Monoclinic Cd3In3P3SeS2 from first principles

Cd3In3P3SeS2 was built from CdInPS (R3m; itself a constructed crystal) by replacing 33.3% of the S by Se in an ordered pattern.

Our DFT code relaxed the cell in HSE06, with our DFT code's soft PAW datasets, plane waves to 420 eV, Gaussian smearing of 0.02 eV, and energies, forces and stresses corrected to twice the k-points along each axis by r2SCAN's change. A copy was also relaxed with r2SCAN (our DFT code) and the machine-learned potential MACE-MPA-0.

Computing times, on virtual CPUs of a shared AMD EPYC server
Method | k-points | One run
HSE06 (our DFT code) | 3×3×3 | 2.7 min on 2 CPUs
r2SCAN (our DFT code) | 4×4×4 | 2.4 min on 1 CPU
r2SCAN+D3(BJ)-ATM (our DFT code) | 4×4×4 | 72 s on 1 CPU
HISS (our DFT code) | 2×2×2 | 96 s on 1 CPU
MACE-MPA-0 | n/a | under 1 s on 1 CPU
One run is the wall time to compute the 12-atom cell from scratch, at fixed geometry with those k-points, plus any analysis of its bands, orbitals and charges, which differs between methods. Semilocal runs correct the energies, forces and stresses of HSE06 (our DFT code) and HISS (our DFT code) for a coarse k-mesh, and a single run's time leaves them out.

The formation energy's elemental references include orthorhombic P and the S8 molecule.

Method | Band gap (eV) | Formation energy (eV/atom) | Volume per atom (Å³) | Bulk modulus (GPa)
HSE06 | 1.47 | −0.542 | 26.13 | n/a
r2SCAN | 1.09 | −0.577 | 26.11 | n/a
MACE-MPA-0 | n/a | −0.423 | 26.83 | 56

In HSE06 the gap is direct in this ordered cell. Local-orbital rev-vdW-DF2 in the program CP2K disagrees on the band gap, giving 0.40 eV. LDA in the program VASP disagrees on the band gap, giving 0.43 eV.

At 0 K, HSE06 finds no imaginary vibration at the zone centre.

The crystal is monoclinic (Cm). Its primitive cell in extended XYZ format, in Å:
12
Lattice="-6.2811 -3.6264 0.0006 6.2816 -3.6272 -0.0003 2.0932 1.2085 6.8828" pbc="T T T"
P -4.19 -2.419 4.317
P 4.181 -2.404 4.318
P 0.009 -2.43 4.318
Se -2.098 -1.211 0.938
S 0.006 -4.841 0.968
S 2.092 -1.202 0.968
Cd -4.13 -2.384 6.862
Cd 4.12 -2.37 6.865
Cd 0.008 -2.501 6.866
In 2.091 -1.207 3.513
In -2.091 -1.207 3.571
In 0.001 -4.839 3.514